Relaxed structures from a DFT study of an N dangling bond (backed by two Ga and one Al) near the interface of Si3N4 on the polar faces of Al0.25Ga0.75N

They can include metastable forms and reference structures, such as a clean host or a free molecule. Learned potentials proposed many of the starting structures, and made any amorphous part.

A reaction's end (Al20Ga55H22N146Si50, net moment 1 μB), relaxed in r2SCAN:
293
Lattice="11.4786 0 0 -0.4415 11.4701 0 -0.3003 -0.2072 23.7841" pbc="T T T"
N 10.219 1.204 0.458
N 0.046 6.628 0.533
N 7.547 10.43 0.578
N 9.164 4.422 0.684
N 6.979 2.003 0.792
N 3.814 2.712 0.846
N 0.742 3.527 0.837
N 6.076 5.024 0.773
N 2.12 8.895 0.837
N 10.581 9.673 0.786
N 4.278 11.082 0.798
N 1.644 0.415 0.944
N 3.099 5.805 0.939
N 8.317 7.363 0.892
N 5.217 8.054 0.911
Ga 8.734 2.497 1.219
Al 9.246 10.964 1.241
Ga 6.592 0.24 1.276
Al 0.413 1.677 1.345
Ga 10.156 7.853 1.32
Ga 5.669 3.178 1.414
Ga 10.946 4.872 1.4
Al 4.759 6.275 1.449
Ga 1.793 7.049 1.373
Ga 7.002 8.707 1.377
Al 0.847 10.19 1.413
Ga 3.36 0.896 1.463
Ga 2.571 4.102 1.459
Ga 7.818 5.569 1.456
Ga 3.888 9.335 1.51
N 8.795 2.519 3.23
N 9.219 10.933 3.164
N 6.548 0.183 3.267
N 0.362 1.755 3.261
N 10.962 4.849 3.308
N 10.105 7.845 3.27
N 6.956 8.637 3.326
N 0.861 10.077 3.318
N 3.492 0.958 3.397
N 5.656 3.319 3.361
N 2.572 4.061 3.405
N 7.819 5.55 3.368
N 4.825 6.329 3.366
N 1.734 7.114 3.367
N 3.891 9.322 3.424
Ga 1.685 0.445 3.921
Ga 10.094 1.237 3.91
Ga 7 1.992 3.879
Ga 9.199 4.287 3.944
Al 3.042 5.833 3.924
Ga 8.319 7.363 3.93
Ga 10.541 9.654 3.904
Ga 7.457 10.43 3.921
Ga 3.898 2.758 3.993
Ga 0.801 3.518 3.962
Al 6.083 5.055 3.972
Ga -0.035 6.611 3.985
Al 5.234 8.088 3.968
Al 2.135 8.857 3.996
Ga 4.368 11.146 3.998
N 2.999 5.847 5.847
N 1.694 0.46 5.889
N 10.097 1.224 5.867
N 6.988 1.949 5.865
N 3.894 2.753 5.931
N 0.774 3.545 5.916
N 9.251 4.301 5.892
N 6.107 5.042 5.854
N -0.032 6.561 5.934
N 8.331 7.368 5.875
N 5.206 8.133 5.857
N 2.165 8.853 5.894
N 10.534 9.655 5.858
N 7.425 10.454 5.88
N 4.381 11.132 5.957
Al 6.554 0.211 6.512
Ga 0.382 1.737 6.548
Ga 8.758 2.495 6.491
Ga 5.676 3.254 6.52
Ga 2.57 4.054 6.522
Al 10.981 4.803 6.517
Ga 7.874 5.565 6.481
Ga 4.779 6.327 6.505
Al 1.721 7.097 6.489
Ga 10.107 7.877 6.513
Ga 6.981 8.648 6.489
Al 3.903 9.367 6.5
Ga 0.83 10.144 6.541
Ga 9.209 10.917 6.523
Ga 3.46 0.96 6.551
N 6.542 0.215 8.418
N 8.758 2.502 8.437
N 10.992 4.792 8.412
N 7.829 5.558 8.419
N 1.727 7.096 8.378
N 6.948 8.628 8.434
N 3.928 9.329 8.396
N 3.427 0.998 8.516
N 0.418 1.701 8.52
N 5.636 3.283 8.481
N 2.613 4.008 8.482
N 4.83 6.319 8.466
N 10.105 7.912 8.458
N 0.846 10.19 8.514
N 9.212 10.915 8.478
Ga 9.198 4.312 9.02
Al 6.11 5.034 9.042
Ga -0.04 6.606 9.022
Ga 8.316 7.362 9.01
Al 5.226 8.092 9.023
Ga 10.087 1.236 9.101
Ga 6.984 1.996 9.085
Al 3.902 2.755 9.095
Ga 0.843 3.518 9.128
Ga 3.025 5.816 9.088
Ga 2.159 8.859 9.104
Ga 7.43 10.409 9.078
Ga 4.316 11.133 9.058
Al 1.72 0.453 9.159
Ga 10.559 9.693 9.181
N 9.194 4.314 10.946
N 6.13 5.003 10.939
N -0.018 6.646 10.946
N 8.344 7.383 10.92
N 5.214 8.089 10.912
N 10.069 1.296 11.047
N 3.905 2.764 10.996
N 2.969 5.843 11.037
N 7.432 10.411 11.041
N 4.269 11.049 11.001
N 1.688 0.454 11.084
N 7.041 1.979 11.058
N 0.82 3.497 11.129
N 2.184 8.807 11.075
N 10.558 9.754 11.203
Ga 10.967 4.868 11.523
Ga 6.467 0.167 11.596
Al 0.353 1.707 11.648
Al 8.787 2.58 11.576
Ga 5.672 3.228 11.627
Ga 7.862 5.623 11.583
Ga 4.787 6.276 11.56
Ga 10.097 7.902 11.606
Ga 6.985 8.597 11.566
Al 3.932 9.268 11.607
Ga 3.476 0.967 11.706
Al 1.671 7.072 11.675
Ga 2.608 4.058 11.781
Ga 9.132 11.026 11.754
Ga 0.946 10.118 11.864
H 0.227 1.509 13.225
H 3.705 1.113 13.282
N 6.101 0.009 13.431
N 8.94 2.946 13.384
N 10.793 5.203 13.451
N 8.076 5.777 13.501
N 5.014 6.117 13.461
N 1.394 7.151 13.549
N 9.991 7.822 13.502
N 6.981 8.292 13.456
N 4.06 8.696 13.561
N 5.582 3.14 13.726
N 2.96 4.276 13.656
N 9.023 -0.005 13.805
N 1.573 9.829 13.814
H 6.557 3.391 13.935
H -0.015 4.537 13.868
Si 9.147 4.568 13.934
Si 8.393 7.424 14.02
H 4.259 9.632 13.954
Si -0.214 6.844 14.119
Si 5.494 7.626 14.057
Si 4.564 4.657 14.212
H 0.447 2.652 14.295
Si 2.384 8.344 14.319
H 9.327 10.973 14.355
Si 5.618 1.342 14.463
Si 6.962 11.177 14.5
Si 8.843 1.72 14.565
N 0.556 3.391 15.003
Si 2.18 3.896 15.119
Si 0.893 10.603 15.107
N 7.269 1.384 15.157
N 1.527 0.805 15.37
N 10.668 10.651 15.534
N 9.204 4.323 15.603
N 3.38 2.735 15.706
N 8.462 7.866 15.732
N 4.67 0.464 15.784
N 10.099 1.84 15.767
N 5.695 7.666 15.772
N 6.597 10.184 15.818
N 4.718 4.833 15.946
N -0.384 6.793 15.874
Si 10.619 3.46 16.027
N 2.807 8.046 16.01
Si -0.097 0.811 16.137
Si 3.028 1.173 16.138
H 9.045 5.118 16.207
N 1.955 5.249 16.249
Si 7.039 8.599 16.341
N 1.28 10.023 16.748
Si 4.551 3.34 16.839
Si 9.808 7.591 16.76
Si 4.37 7.93 16.759
Si 5.279 10.864 16.812
H 6.447 2.067 16.956
Si 0.504 5.75 17.005
Si 3.449 5.388 17.055
Si -0.37 10.204 17.155
N 4.24 9.576 17.396
N 11.071 4.21 17.472
Si 2.505 9.169 17.454
N 5.707 2.366 17.597
H 6.799 6.063 17.725
N 2.586 1.346 17.781
N 10.303 8.921 17.807
N -0.145 0.322 17.864
N 9.396 6.44 17.955
N 4.054 6.695 17.957
N 6.844 0.105 18.094
N 3.503 3.998 18.054
N 7.08 8.771 18.063
H 2.013 0.618 18.18
H 8.764 2.135 18.441
N 0.61 6.742 18.444
Si 7.927 6.002 18.665
Si 2.693 2.718 18.788
Si 10.052 3.89 18.909
Si 7.353 10.354 18.86
Si 5.887 1.276 19.038
N 9.628 2.209 18.975
N 8.35 4.438 19.211
Si 10.576 6.51 19.227
N 2.09 8.852 19.188
Si 10.356 0.693 19.281
N 8.982 10.685 19.372
Si 10.102 9.318 19.507
Si 6.494 8.132 19.628
Si 4.272 6.266 19.68
N 1.345 3.034 19.838
Si 1.611 7.27 19.791
N 4.994 -0.096 19.861
N 3.878 2.243 19.924
N 10.931 4.973 19.939
N 5.419 4.87 20.02
N 2.562 5.855 20.132
N 7.497 6.853 20.137
N 9.907 7.78 20.174
N 4.882 7.895 20.151
N 6.435 2.458 20.265
Si 7.098 4.055 20.302
N 6.664 9.706 20.31
N 2.128 0.319 20.352
Si 1.704 10.06 20.44
Si 1.14 4.657 20.467
N -0.042 9.894 20.479
Si 4.905 3.33 20.621
Si 3.763 0.705 20.66
Si 4.836 9.732 20.719
Si 1.118 1.599 20.906
N 10.975 0.975 20.994
H -0.398 10.716 20.984
Si 8.713 7.357 21.295
N 0.705 7.371 21.413
H 0.174 8.242 21.374
H 7.693 0.875 21.452
N 3.097 9.857 21.543
N 7.317 4.36 22.049
N 8.337 0.377 22.072
N 8.219 8.849 22.095
N 0.776 4.835 22.182
N 9.538 6.059 22.227
N 4.003 0.912 22.346
N 4.487 3.564 22.268
N 5.437 10.145 22.342
Si 9.781 1.299 22.397
N 1.639 2.291 22.404
N 10.09 3.072 22.383
H 5.167 5.965 22.369
H 6.03 7.203 22.413
Si -0.148 6.249 22.502
H 6.445 7.801 22.546
Si 7.179 10.24 22.494
Si 8.932 4.42 22.702
Si 5.705 4.684 22.814
Si 3.943 10.801 22.838
Si 3.381 2.38 22.915
Si 0.356 3.362 22.897
H 10.313 9.458 23.546
H 1.902 8.67 23.6
H 7.995 7.141 23.661
H 4.87 7.898 23.677

A reaction's end (Al20Ga55H22N146Si50, net moment 1 μB), relaxed in r2SCAN:
293
Lattice="11.4786 0 0 -0.4415 11.4701 0 -0.3003 -0.2072 23.7841" pbc="T T T"
N 10.194 1.214 0.515
N 0.044 6.622 0.529
N 7.518 10.409 0.641
N 9.171 4.393 0.682
N 6.992 1.98 0.763
N 3.822 2.717 0.832
N 0.753 3.52 0.834
N 6.09 5.018 0.759
N 2.124 8.895 0.822
N 10.577 9.673 0.793
N 4.277 11.083 0.792
N 1.635 0.419 0.938
N 3.107 5.807 0.935
N 8.322 7.347 0.922
N 5.245 8.043 0.877
Al 9.235 10.942 1.249
Ga 6.572 0.148 1.311
Ga 8.822 2.513 1.257
Ga 10.144 7.85 1.313
Ga 3.355 0.896 1.443
Al 0.413 1.681 1.362
Ga 5.631 3.226 1.407
Ga 2.568 4.106 1.449
Ga 10.958 4.878 1.388
Ga 7.837 5.575 1.435
Al 4.769 6.279 1.432
Ga 1.79 7.048 1.356
Ga 7.018 8.674 1.415
Al 0.842 10.187 1.398
Ga 3.899 9.315 1.48
N 8.777 2.507 3.225
N 9.218 10.926 3.177
N 6.551 0.196 3.265
N 0.359 1.753 3.271
N 5.672 3.304 3.334
N 10.964 4.84 3.301
N 10.113 7.84 3.277
N 0.864 10.075 3.309
N 3.493 0.955 3.382
N 2.579 4.056 3.396
N 7.825 5.54 3.358
N 4.832 6.323 3.353
N 1.738 7.109 3.356
N 6.951 8.632 3.358
N 3.898 9.315 3.402
Ga 1.686 0.439 3.917
Ga 10.095 1.223 3.915
Ga 6.997 1.988 3.915
Ga 9.201 4.288 3.94
Al 3.046 5.831 3.913
Ga 8.327 7.355 3.928
Ga 10.547 9.645 3.904
Ga 7.461 10.424 3.93
Ga 3.897 2.751 3.984
Ga 0.806 3.518 3.962
Al 6.093 5.054 3.96
Ga -0.03 6.607 3.98
Al 5.232 8.081 3.973
Al 2.139 8.852 3.982
Ga 4.36 11.139 3.99
N 6.108 5.034 5.842
N 3.003 5.842 5.837
N 1.697 0.456 5.884
N 10.096 1.222 5.867
N 6.988 1.945 5.874
N 3.9 2.749 5.919
N 0.778 3.542 5.913
N 9.254 4.293 5.885
N -0.028 6.555 5.93
N 8.333 7.361 5.875
N 5.203 8.127 5.858
N 2.168 8.849 5.883
N 10.536 9.652 5.858
N 7.423 10.453 5.883
N 4.383 11.127 5.947
Al 6.552 0.204 6.518
Ga 3.462 0.957 6.548
Ga 0.386 1.734 6.546
Ga 8.764 2.492 6.498
Ga 5.673 3.254 6.525
Ga 2.573 4.051 6.518
Al 10.985 4.799 6.514
Ga 7.876 5.559 6.477
Ga 4.779 6.32 6.501
Al 1.724 7.093 6.483
Ga 10.111 7.872 6.511
Ga 6.981 8.641 6.485
Al 3.903 9.362 6.498
Ga 0.833 10.139 6.538
Ga 9.211 10.911 6.525
N 6.541 0.211 8.418
N 8.759 2.498 8.438
N 10.994 4.788 8.408
N 7.83 5.552 8.414
N 1.73 7.092 8.372
N 6.949 8.624 8.429
N 3.928 9.327 8.391
N 3.428 0.996 8.51
N 0.419 1.697 8.515
N 5.637 3.28 8.48
N 2.616 4.003 8.476
N 4.832 6.314 8.461
N 10.107 7.908 8.454
N 0.848 10.186 8.509
N 9.213 10.911 8.476
Ga 9.201 4.31 9.02
Al 6.111 5.031 9.042
Ga -0.037 6.601 9.019
Ga 8.318 7.357 9.005
Al 5.226 8.089 9.019
Ga 10.089 1.231 9.101
Ga 6.984 1.993 9.087
Al 3.902 2.752 9.097
Ga 0.844 3.514 9.127
Ga 3.026 5.812 9.086
Ga 2.16 8.855 9.103
Ga 7.431 10.404 9.078
Ga 4.314 11.129 9.059
Al 1.721 0.449 9.157
Ga 10.561 9.689 9.18
N 9.196 4.311 10.943
N 6.131 4.999 10.937
N -0.015 6.641 10.941
N 8.345 7.379 10.913
N 5.214 8.085 10.906
N 10.07 1.292 11.045
N 3.906 2.761 10.995
N 2.969 5.84 11.033
N 7.433 10.409 11.038
N 4.268 11.046 10.998
N 1.687 0.449 11.078
N 7.042 1.978 11.056
N 0.821 3.493 11.126
N 2.184 8.804 11.072
N 10.56 9.751 11.199
Ga 10.969 4.866 11.524
Ga 6.468 0.165 11.593
Al 0.355 1.702 11.647
Al 8.789 2.577 11.575
Ga 5.672 3.226 11.629
Ga 7.863 5.62 11.581
Ga 4.788 6.272 11.559
Ga 10.099 7.898 11.601
Ga 6.986 8.593 11.561
Al 3.932 9.264 11.605
Ga 3.474 0.963 11.707
Al 1.672 7.069 11.674
Ga 2.608 4.055 11.784
Ga 9.132 11.022 11.755
Ga 0.947 10.114 11.865
H 0.234 1.502 13.224
H 3.686 1.108 13.279
N 6.102 0.015 13.426
N 8.944 2.944 13.38
N 6.982 8.286 13.447
N 10.795 5.202 13.45
N 8.077 5.774 13.495
N 5.014 6.114 13.456
N 1.394 7.15 13.546
N 9.992 7.82 13.494
N 4.061 8.694 13.554
N 5.581 3.141 13.727
N 2.956 4.28 13.659
N 9.027 -0.008 13.8
N 1.574 9.828 13.811
H 6.554 3.395 13.937
H -0.014 4.537 13.87
Si 9.149 4.566 13.932
Si 8.395 7.421 14.014
H 4.26 9.629 13.95
Si -0.214 6.845 14.12
Si 5.494 7.624 14.052
Si 4.56 4.66 14.215
H 0.453 2.652 14.297
Si 2.386 8.341 14.318
H 9.328 10.969 14.353
Si 5.626 1.346 14.464
Si 6.963 11.175 14.494
Si 8.848 1.719 14.562
N 0.557 3.393 15.002
Si 2.177 3.905 15.126
Si 0.896 10.598 15.109
N 7.274 1.384 15.154
N 1.532 0.801 15.374
N 10.671 10.645 15.532
N 9.203 4.319 15.599
N 3.374 2.741 15.709
N 8.464 7.863 15.721
N 4.671 0.471 15.776
N 10.105 1.837 15.761
N 5.694 7.662 15.763
N 6.593 10.177 15.802
N 4.711 4.838 15.947
N -0.386 6.801 15.874
Si 10.621 3.46 16.026
N 2.811 8.045 16.005
Si -0.094 0.805 16.131
Si 3.03 1.178 16.14
H 9.041 5.113 16.204
N 1.947 5.255 16.259
Si 7.04 8.592 16.333
N 1.279 10.014 16.748
Si 4.546 3.345 16.844
Si 9.802 7.594 16.761
Si 4.374 7.932 16.756
Si 5.277 10.863 16.797
H 6.438 2.071 16.954
Si 0.491 5.758 17.015
Si 3.445 5.396 17.061
Si -0.369 10.196 17.157
N 4.239 9.58 17.39
N 11.067 4.217 17.466
Si 2.507 9.164 17.456
N 5.703 2.37 17.601
H 6.809 6.035 17.665
N 2.608 1.35 17.789
N 10.288 8.926 17.814
N -0.138 0.32 17.853
N 9.394 6.446 17.954
N 4.052 6.704 17.957
N 7.085 8.753 18.045
N 6.848 0.108 18.06
N 3.503 4.004 18.059
H 2.061 0.61 18.201
H 8.767 2.135 18.429
N 0.584 6.754 18.455
Si 7.913 5.999 18.635
Si 2.679 2.732 18.793
Si 7.321 10.334 18.834
Si 10.047 3.896 18.901
Si 5.914 1.262 19.025
N 9.634 2.211 18.958
N 8.341 4.429 19.181
N 2.091 8.851 19.186
Si 10.37 0.7 19.256
Si 10.544 6.53 19.253
N 8.964 10.698 19.375
Si 10.082 9.306 19.519
Si 6.495 8.131 19.642
Si 4.267 6.293 19.686
N 1.302 3.039 19.809
Si 1.597 7.272 19.792
N 4.998 -0.053 19.856
N 10.917 4.98 19.933
N 3.804 2.297 19.996
N 5.413 4.897 20.028
N 2.552 5.86 20.125
N 7.474 6.816 20.107
N 6.402 2.486 20.242
N 9.847 7.787 20.212
N 4.877 7.898 20.167
N 2.135 0.324 20.348
Si 7.097 4.08 20.288
N 6.63 9.724 20.267
Si 1.706 10.066 20.431
Si 1.12 4.659 20.456
N -0.043 9.892 20.463
Si 4.881 3.373 20.616
Si 3.766 0.728 20.666
Si 4.868 9.748 20.705
Si 1.125 1.609 20.883
N 10.993 0.971 20.967
H -0.394 10.721 20.964
H 8.32 11.272 21.077
Si 8.638 7.315 21.357
N 0.685 7.363 21.408
H 0.146 8.229 21.374
N 3.103 9.884 21.529
H 6.718 1.696 21.979
N 7.341 4.326 22.038
N 8.651 -0.007 22.078
N 0.777 4.821 22.176
N 9.553 5.981 22.211
N 4.51 3.635 22.279
N 8.05 8.519 22.347
N 4.041 0.932 22.354
Si 9.839 1.207 22.421
N 1.659 2.294 22.387
N 10.11 3.009 22.401
H 5.448 6.151 22.394
N 5.445 10.094 22.361
Si -0.17 6.226 22.487
Si 7.204 9.994 22.547
Si 8.961 4.379 22.683
Si 5.756 4.764 22.783
Si 3.964 10.796 22.821
Si 3.398 2.411 22.89
Si 0.364 3.345 22.889
H 6.653 1.766 23.494
H 4.936 7.897 23.639
H 1.897 8.667 23.583
H 10.251 9.433 23.553
H 7.984 7.361 23.683

A reaction's end (Al20Ga55H22N146Si50, net moment 1 μB), relaxed in r2SCAN:
293
Lattice="11.4786 0 0 -0.4415 11.4701 0 -0.3003 -0.2072 23.7841" pbc="T T T"
N 10.197 1.193 0.459
N 0.05 6.624 0.542
N 9.173 4.399 0.683
N 6.992 1.972 0.773
N 3.832 2.709 0.831
N 0.752 3.519 0.836
N 6.097 5.021 0.768
N 2.132 8.891 0.834
N 10.572 9.672 0.819
N 4.306 11.072 0.766
N 1.639 0.41 0.938
N 3.108 5.799 0.943
N 5.253 8.034 0.903
N 8.321 7.349 0.954
N 7.48 10.406 0.986
Ga 8.742 2.49 1.237
Al 0.407 1.673 1.343
Ga 10.154 7.847 1.335
Al 9.258 10.96 1.306
Ga 6.545 0.263 1.403
Ga 3.362 0.888 1.432
Ga 5.689 3.179 1.392
Ga 10.952 4.867 1.398
Al 4.769 6.261 1.448
Ga 1.797 7.042 1.371
Al 0.847 10.181 1.409
Ga 2.581 4.092 1.454
Ga 7.838 5.551 1.468
Ga 6.997 8.619 1.539
Ga 3.908 9.323 1.486
N 8.792 2.507 3.246
N 9.231 10.932 3.224
N 0.359 1.749 3.261
N 10.966 4.84 3.31
N 10.108 7.838 3.294
N 0.865 10.071 3.319
N 6.532 0.197 3.354
N 3.493 0.948 3.377
N 5.663 3.313 3.351
N 2.578 4.051 3.401
N 7.826 5.534 3.385
N 4.828 6.322 3.369
N 1.739 7.107 3.368
N 6.952 8.606 3.446
N 3.901 9.314 3.412
Ga 1.686 0.441 3.914
Ga 10.1 1.235 3.936
Ga 6.999 2.004 3.923
Al 3.044 5.823 3.921
Ga 10.551 9.645 3.926
Ga 3.904 2.748 3.983
Ga 0.806 3.512 3.961
Ga 9.206 4.275 3.954
Al 6.086 5.047 3.976
Ga -0.029 6.603 3.99
Ga 8.336 7.335 3.975
Al 5.219 8.072 4.009
Al 2.14 8.851 3.991
Ga 7.459 10.428 3.962
Ga 4.348 11.137 4.024
N 2.998 5.84 5.847
N 1.693 0.457 5.886
N 10.097 1.223 5.888
N 6.987 1.952 5.895
N 3.895 2.746 5.925
N 0.775 3.539 5.916
N 9.254 4.294 5.902
N 6.104 5.037 5.86
N -0.03 6.554 5.94
N 8.336 7.356 5.911
N 5.192 8.125 5.888
N 2.165 8.849 5.892
N 10.537 9.648 5.877
N 7.423 10.452 5.914
N 4.37 11.125 5.977
Al 6.547 0.209 6.526
Ga 8.761 2.493 6.51
Ga 5.669 3.253 6.531
Ga 2.569 4.047 6.519
Al 10.983 4.797 6.521
Ga 7.873 5.552 6.494
Ga 4.773 6.316 6.516
Al 1.721 7.092 6.489
Ga 10.114 7.87 6.529
Ga 6.977 8.64 6.5
Al 3.893 9.362 6.519
Ga 0.832 10.142 6.545
Ga 9.211 10.912 6.538
Ga 3.453 0.96 6.558
Ga 0.385 1.734 6.555
N 6.535 0.214 8.43
N 10.991 4.788 8.416
N 7.825 5.551 8.429
N 1.724 7.095 8.378
N 6.943 8.624 8.444
N 3.919 9.328 8.408
N 3.42 1 8.521
N 0.415 1.698 8.525
N 8.755 2.499 8.451
N 5.629 3.281 8.488
N 2.609 4.004 8.48
N 4.825 6.314 8.474
N 10.105 7.909 8.47
N 0.845 10.19 8.518
N 9.21 10.913 8.49
Ga 9.198 4.31 9.026
Al 6.105 5.031 9.047
Ga -0.041 6.601 9.024
Ga 8.313 7.358 9.011
Al 5.219 8.09 9.025
Ga 10.085 1.234 9.107
Ga 6.979 1.996 9.089
Al 3.896 2.755 9.1
Ga 0.839 3.515 9.131
Ga 3.018 5.813 9.087
Ga 2.151 8.856 9.11
Ga 7.426 10.407 9.08
Ga 4.306 11.133 9.06
Al 1.716 0.452 9.166
Ga 10.557 9.692 9.187
N 9.19 4.314 10.949
N 6.124 5.002 10.94
N -0.021 6.643 10.946
N 8.339 7.382 10.919
N 5.205 8.089 10.912
N 3.897 2.766 10.999
N 2.959 5.842 11.033
N 7.426 10.412 11.041
N 4.257 11.05 11
N 1.683 0.454 11.091
N 10.064 1.296 11.051
N 7.035 1.983 11.06
N 0.813 3.495 11.13
N 2.174 8.807 11.078
N 10.553 9.756 11.206
Ga 10.962 4.868 11.525
Ga 4.778 6.274 11.55
Ga 6.459 0.17 11.582
Al 8.782 2.58 11.577
Ga 5.664 3.232 11.627
Ga 7.856 5.621 11.579
Ga 10.094 7.901 11.598
Ga 6.978 8.597 11.558
Al 3.922 9.27 11.602
Ga 3.471 0.97 11.707
Al 0.347 1.707 11.653
Al 1.665 7.071 11.674
Ga 2.597 4.059 11.78
Ga 9.126 11.027 11.753
Ga 0.937 10.118 11.868
H 0.224 1.508 13.23
H 3.716 1.131 13.286
N 6.081 0.017 13.412
N 8.937 2.949 13.383
N 4.996 6.115 13.447
N 6.97 8.285 13.445
N 10.786 5.206 13.451
N 8.066 5.774 13.494
N 1.386 7.155 13.545
N 9.984 7.822 13.491
N 4.046 8.7 13.551
N 5.561 3.15 13.722
N 2.936 4.285 13.655
N 9.012 0.003 13.799
N 1.558 9.835 13.818
H 6.533 3.402 13.942
H -0.025 4.538 13.872
Si 9.14 4.57 13.932
H 4.251 9.634 13.946
Si 8.387 7.419 14.002
Si 5.477 7.624 14.035
Si -0.222 6.847 14.115
Si 4.539 4.664 14.206
H 0.433 2.651 14.295
Si 2.371 8.349 14.313
Si 5.589 1.351 14.438
H 9.306 10.974 14.354
Si 6.944 11.195 14.473
Si 8.828 1.728 14.563
N 0.537 3.392 15.002
N 7.246 1.394 15.135
Si 2.156 3.909 15.119
Si 0.875 10.602 15.114
N 1.505 0.805 15.38
N 10.649 10.646 15.542
N 9.193 4.325 15.6
N 3.351 2.745 15.704
N 5.675 7.663 15.746
N 8.455 7.865 15.708
N 4.642 0.472 15.761
N 10.08 1.839 15.771
N 6.57 10.187 15.773
N 4.689 4.845 15.938
N -0.392 6.804 15.868
Si 10.604 3.461 16.028
N 2.794 8.051 16.003
Si -0.12 0.807 16.141
Si 3.005 1.184 16.138
H 9.037 5.121 16.204
N 1.93 5.262 16.249
Si 7.022 8.6 16.275
Si 9.795 7.593 16.749
Si 4.359 7.936 16.741
Si 4.521 3.355 16.831
N 1.264 10.021 16.755
Si 5.252 10.873 16.766
H 6.41 2.08 16.915
Si 0.479 5.76 17.012
Si 3.426 5.404 17.05
Si -0.385 10.199 17.165
N 4.23 9.584 17.379
N 11.061 4.212 17.469
Si 2.495 9.169 17.451
N 5.682 2.38 17.571
H 6.817 6.02 17.618
N 2.583 1.357 17.788
N 10.276 8.919 17.809
N -0.162 0.319 17.868
N 9.396 6.435 17.934
N 4.046 6.71 17.947
N 6.839 0.138 18.016
N 7.062 8.791 17.983
N 3.478 4.013 18.05
H 2.024 0.621 18.194
H 8.731 2.142 18.507
N 0.579 6.752 18.454
Si 7.911 5.991 18.603
Si 7.357 10.375 18.712
Si 2.655 2.74 18.789
Si 10.046 3.891 18.907
Si 5.902 1.291 18.997
N 9.627 2.209 18.983
N 8.339 4.436 19.183
Si 10.536 6.52 19.247
N 2.095 8.853 19.189
Si 10.346 0.688 19.28
N 8.956 10.676 19.372
Si 6.478 8.143 19.534
Si 10.076 9.28 19.518
Si 4.261 6.287 19.671
N 4.961 -0.051 19.798
N 1.28 3.03 19.819
Si 1.588 7.272 19.793
N 10.913 4.977 19.937
N 3.791 2.314 19.982
N 5.41 4.912 20.017
N 7.473 6.879 20.024
N 2.554 5.867 20.123
N 4.878 7.941 20.115
N 6.614 9.775 20.148
N 6.385 2.489 20.221
N 9.846 7.76 20.205
Si 7.098 4.059 20.287
N 2.126 0.319 20.363
Si 1.699 10.063 20.434
Si 1.111 4.657 20.464
N -0.048 9.885 20.455
Si 3.758 0.75 20.643
Si 4.881 3.378 20.609
Si 4.761 9.744 20.638
Si 1.115 1.599 20.906
N 10.975 0.94 20.998
H -0.406 10.697 20.974
Si 8.595 7.35 21.371
N 0.695 7.373 21.413
H 0.138 8.227 21.369
N 3.129 9.879 21.527
Si 7.225 10.223 21.718
N 8.328 0.382 21.976
N 7.345 4.328 22.029
N 8.326 8.936 22.108
N 0.785 4.833 22.182
N 9.563 6.023 22.225
N 5.527 10.172 22.241
N 4.06 0.942 22.323
H 7.536 0.939 22.32
N 4.506 3.641 22.27
H 7.307 7.195 22.337
Si 9.803 1.286 22.365
N 1.661 2.295 22.393
N 10.112 3.05 22.38
H 5.415 6.124 22.395
Si -0.162 6.24 22.498
Si 8.957 4.414 22.691
Si 5.759 4.748 22.797
Si 4.037 10.831 22.802
Si 3.416 2.412 22.894
Si 0.373 3.357 22.896
H 1.902 8.663 23.596
H 10.227 9.446 23.579
H 7.927 7.174 23.716
H 4.98 7.875 23.666
H 7.023 10.067 23.781
